Relaxed structures from a DFT study of interstitial F in amorphous In-Ga oxide (In:Ga = 1:1)

They can include metastable forms and reference structures, such as a clean host or a free molecule. Learned potentials proposed many of the starting structures, and made any amorphous part.

A periodic cell (FGa36In36O108, charge -1), relaxed in r2SCAN:
181
Lattice="13.1439 0 0 0 13.1439 0 0 0 13.1439" pbc="T T T"
O 2.597 2.205 0.025
O 3.81 12.792 0.143
In 10.475 7.4 0.203
O 5.777 7.671 0.172
O 12.979 4.052 0.267
Ga 12.726 10.058 0.393
In 2.669 10.882 0.394
O 12.698 0.909 0.529
O 9.622 5.433 0.51
Ga 7.983 0.36 0.586
Ga 5.419 3.597 0.606
In 7.377 6.372 0.606
In 8.024 10.118 0.817
Ga 8.354 3.174 1.038
O 12.212 6.471 0.962
O 11.333 11.431 1.04
O 7.017 4.407 1.111
O 8.692 8.09 1.051
In 0.854 2.474 1.34
O 0.874 11.313 1.338
O 3.31 7.624 1.357
In 11.333 4.407 1.485
In 3.7 0.992 1.734
O 7.362 1.735 1.663
O 7.935 12.06 1.764
Ga 12.007 12.976 1.854
O 9.859 3.085 2.001
In 5.206 8.575 1.953
O 12.485 9.082 1.987
O 4.682 2.833 2.06
O 4.158 10.585 2.088
O 10.371 0.457 2.61
O 6.733 6.914 2.649
O 6.845 9.706 2.625
O 1.895 1.08 2.666
O 1.834 3.889 2.69
O 12.349 2.77 2.822
O 5.289 0.398 2.984
In 12.283 7.35 3.032
In 6.076 11.665 3.012
O 9.561 10.002 3.132
In 0.246 10.523 3.179
Ga 6.067 2.133 3.345
O 4.158 5.464 3.272
In 2.716 7.066 3.267
In 8.379 8.188 3.261
O 11.576 5.305 3.431
Ga 10.647 2.136 3.494
In 9.373 12.031 3.521
O 12.754 12.483 3.496
O 1.966 9.287 3.611
Ga 3.356 3.848 3.71
O 6.731 3.907 3.713
Ga 5.992 5.566 3.68
O 0.84 6.487 3.846
Ga 3.535 10.309 3.833
O 4.379 8.392 3.935
In 0.293 4.345 4.032
O 10.337 7.462 3.97
In 1.264 0.289 4.46
O 4.477 2.655 4.561
Ga 10.159 5.553 4.648
O 9.72 3.526 4.673
O 2.576 11.761 4.658
O 7.5 12.024 4.735
O 7.312 1.802 4.843
O 8.319 5.723 4.801
O 12.611 9.268 4.757
O 5.082 10.841 4.827
In 10.506 9.434 4.981
O 10.867 1.292 5.196
Ga 7.894 3.676 5.158
O 8.257 8.698 5.322
O 10.453 11.53 5.285
O 2.337 4.325 5.383
O 5.727 6.179 5.414
O 12.831 3.237 5.633
In 1.36 8.952 5.579
O 2.803 7.295 5.676
Ga 4.636 7.647 5.654
Ga 6.964 0.344 5.838
In 6.876 10.225 5.85
O 2.171 1.455 6.024
Ga 11.44 12.899 5.999
Ga 3.995 1.805 6.083
O 5.117 0.332 6.2
O 0.146 12.88 6.202
In 7.505 6.847 6.34
O 10.755 5.302 6.361
In 10.939 3.019 6.492
In 3.772 11.777 6.462
Ga 2.495 5.723 6.588
O 5.895 8.459 6.699
O 2.752 9.945 6.83
O 7.263 4.206 6.939
In 1.181 3.208 7.005
O 10.705 8.899 7.023
O 0.76 8.302 7.409
O 9.19 2.285 7.496
O 7.741 13.042 7.478
O 1.067 5.233 7.62
O 3.998 5.801 7.609
O 5.385 11.19 7.704
O 10.954 0.015 7.783
Ga 1 0.328 7.757
O 4.091 2.594 7.766
O 7.772 10.074 7.765
In 5.357 4.303 8.027
Ga 12.248 8.634 7.97
O 8.649 7.183 8.059
Ga 9.194 9.004 8.06
O 2.868 12.99 8.134
In 10.611 5.554 8.348
Ga 2.381 8.856 8.336
Ga 9.286 0.537 8.421
O 0.609 1.968 8.528
Ga 8.202 3.447 8.502
O 11.622 3.695 8.451
Ga 6.436 12.392 8.636
In 5.87 9.391 8.703
O 4.097 8.363 8.831
O 12.059 6.944 8.921
O 0.43 12.232 8.983
Ga 3.972 1.137 9.128
O 5.8 0.814 9.316
Ga 0.584 5.935 9.319
O 8.991 4.867 9.439
O 5.953 6.095 9.356
O 2.04 7.074 9.444
O 11.942 9.77 9.358
O 6.639 3.388 9.525
Ga 3.984 6.577 9.452
In 11.607 11.953 9.489
O 9.501 12.04 9.635
O 1.789 9.763 9.794
Ga 12.448 2.87 9.947
O 9.214 9.082 9.918
O 8.804 1.559 9.975
In 2.147 11.724 10.03
In 7.877 7.042 10.084
O 6.725 11.287 10.113
O 3.814 4.815 10.199
O 0.54 4.392 10.322
O 3.129 2.004 10.515
O 6.493 8.599 10.532
Ga 8.488 10.745 10.458
O 11.667 1.041 10.551
O 3.902 12.717 10.603
In 11.437 8.284 10.707
In 6.913 1.726 10.945
In 5.744 4.736 11.074
O 11.017 3.382 11.246
In 2.343 3.765 11.345
O 10.008 6.833 11.25
In 1.852 8.273 11.27
Ga 10.052 1.76 11.415
F 0.566 2.158 11.417
O 0.038 7.003 11.367
O 3.834 7.487 11.5
In 9.481 4.737 11.584
O 11.983 11.828 11.611
O 7.519 5.751 11.713
O 1.461 12.767 11.755
Ga 12.906 0.37 11.886
Ga 2.929 0.777 11.932
Ga 5.276 8.842 11.944
O 3.898 10.187 11.921
In 5.372 11.84 11.884
O 5.593 2.849 12.085
O 9.016 10.803 12.247
O 6.812 0.151 12.324
O 8.588 2.857 12.318
O 11.363 9.128 12.584
Ga 10.458 11.868 12.622
O 2.072 5.519 12.65
O 1.195 9.534 12.707
O 9.656 0.418 12.766
Ga 0.243 5.745 12.762
O 6.251 10.251 12.927
O 4.799 5.141 12.997
Ga 3.624 6.487 13.092

A periodic cell (FGa36In36O108, charge -1), relaxed in HSE06:
181
Lattice="13.1439 0 0 0 13.1439 0 0 0 13.1439" pbc="T T T"
O 2.578 2.196 0.026
O 3.781 12.792 0.139
In 10.467 7.393 0.195
O 5.836 7.747 0.188
O 12.968 4.057 0.291
Ga 12.745 10.032 0.418
In 2.683 10.866 0.408
O 12.708 0.899 0.536
O 9.639 5.433 0.498
Ga 7.968 0.351 0.574
Ga 5.46 3.623 0.611
In 7.362 6.38 0.602
In 7.985 10.11 0.777
Ga 8.378 3.166 1.028
O 12.206 6.477 0.968
O 8.697 8.096 1.046
O 11.367 11.428 1.02
O 7.062 4.417 1.119
In 0.853 2.472 1.347
O 3.335 7.586 1.376
O 0.904 11.272 1.357
In 11.326 4.414 1.49
O 7.381 1.736 1.648
In 3.699 1.005 1.716
O 7.939 12.047 1.749
Ga 12.023 12.961 1.858
O 4.703 2.826 2.031
O 9.877 3.076 1.998
In 5.207 8.555 1.979
O 12.498 9.073 2.015
O 4.161 10.562 2.093
O 10.395 0.436 2.63
O 6.847 9.713 2.597
O 1.908 1.082 2.665
O 1.831 3.88 2.705
O 6.742 6.917 2.661
O 12.355 2.776 2.825
O 5.296 0.39 2.941
In 12.271 7.339 3.032
In 6.081 11.665 3.006
In 8.396 8.213 3.238
O 9.581 10.002 3.157
In 0.256 10.509 3.194
Ga 6.054 2.131 3.336
O 4.151 5.465 3.313
In 2.714 7.063 3.275
O 11.563 5.308 3.435
Ga 10.66 2.131 3.49
In 9.371 12.02 3.513
O 12.793 12.469 3.484
O 1.971 9.291 3.645
Ga 3.341 3.852 3.737
O 6.705 3.909 3.727
Ga 5.991 5.575 3.696
O 0.838 6.486 3.824
Ga 3.538 10.314 3.837
O 4.366 8.385 3.938
In 0.284 4.349 4.016
O 10.338 7.465 3.983
In 1.287 0.279 4.452
O 4.454 2.628 4.541
O 9.707 3.522 4.672
Ga 10.149 5.549 4.66
O 2.602 11.77 4.669
O 7.501 12.025 4.726
O 7.293 1.796 4.83
O 8.313 5.712 4.822
O 12.619 9.283 4.782
O 5.096 10.836 4.816
In 10.521 9.441 4.991
O 10.889 1.307 5.198
Ga 7.881 3.669 5.152
O 8.241 8.707 5.29
O 10.463 11.538 5.269
O 2.335 4.314 5.393
O 5.735 6.202 5.426
O 12.808 3.3 5.633
In 1.358 8.94 5.596
O 2.805 7.286 5.703
Ga 4.631 7.657 5.653
Ga 6.949 0.342 5.829
In 6.88 10.229 5.828
O 2.161 1.469 6.011
Ga 11.439 12.905 5.997
Ga 3.985 1.798 6.079
O 5.104 0.322 6.184
O 0.143 12.9 6.185
In 7.51 6.896 6.306
O 10.713 5.297 6.381
In 10.925 3.026 6.479
In 3.772 11.769 6.469
Ga 2.515 5.7 6.592
O 5.883 8.488 6.679
O 2.747 9.941 6.828
O 7.247 4.14 6.935
In 1.146 3.205 6.993
O 10.681 8.905 7.037
O 0.744 8.325 7.424
O 9.223 2.286 7.53
O 7.721 13.068 7.478
O 1.088 5.221 7.624
O 4.002 5.74 7.627
Ga 0.989 0.324 7.746
O 7.751 10.092 7.735
O 5.357 11.204 7.729
O 4.118 2.574 7.762
O 10.941 13.129 7.779
In 5.38 4.273 8.024
O 8.577 7.216 8.05
Ga 12.224 8.618 7.979
Ga 9.162 9.017 8.068
O 2.853 12.993 8.126
Ga 2.382 8.853 8.335
Ga 9.283 0.528 8.425
O 11.653 3.679 8.431
In 10.655 5.516 8.367
O 0.619 1.961 8.514
Ga 8.21 3.454 8.494
Ga 6.431 12.4 8.637
In 5.85 9.4 8.68
O 4.097 8.335 8.8
O 12.078 6.922 8.929
O 0.409 12.211 8.952
Ga 3.958 1.133 9.128
O 5.778 0.803 9.342
Ga 0.613 5.925 9.311
O 9.009 4.879 9.419
O 5.944 6.073 9.364
Ga 3.988 6.556 9.433
O 2.049 7.077 9.447
O 11.918 9.734 9.379
O 6.656 3.393 9.528
In 11.595 11.93 9.48
O 9.5 12.018 9.617
O 1.824 9.77 9.797
Ga 12.441 2.872 9.949
O 9.147 9.075 9.918
O 8.788 1.53 9.987
In 2.113 11.737 10.018
In 7.845 7.071 10.066
O 6.727 11.304 10.111
O 0.548 4.391 10.315
O 3.81 4.837 10.259
O 3.136 2.003 10.526
O 6.436 8.596 10.5
Ga 8.478 10.751 10.466
O 11.662 1.069 10.555
O 3.864 12.708 10.599
In 11.51 8.247 10.74
In 6.903 1.734 10.94
In 5.755 4.756 11.078
O 10.998 3.401 11.215
In 2.333 3.755 11.334
O 10.055 6.837 11.255
In 1.878 8.292 11.269
Ga 10.04 1.773 11.408
F 0.558 2.173 11.418
O 0.088 7 11.394
O 3.824 7.498 11.541
In 9.481 4.758 11.575
O 11.953 11.854 11.584
O 7.537 5.789 11.699
O 1.429 12.784 11.721
Ga 12.882 0.381 11.884
Ga 2.897 0.771 11.932
Ga 5.27 8.861 11.948
O 3.894 10.193 11.941
In 5.348 11.863 11.858
O 5.625 2.894 12.085
O 9.028 10.797 12.248
O 6.779 0.173 12.323
O 8.605 2.876 12.311
O 11.391 9.104 12.598
Ga 10.457 11.872 12.627
O 2.08 5.465 12.69
O 1.203 9.531 12.706
O 9.643 0.417 12.761
Ga 0.257 5.743 12.791
O 6.261 10.295 12.862
O 4.883 5.205 13.034
Ga 3.607 6.46 13.095
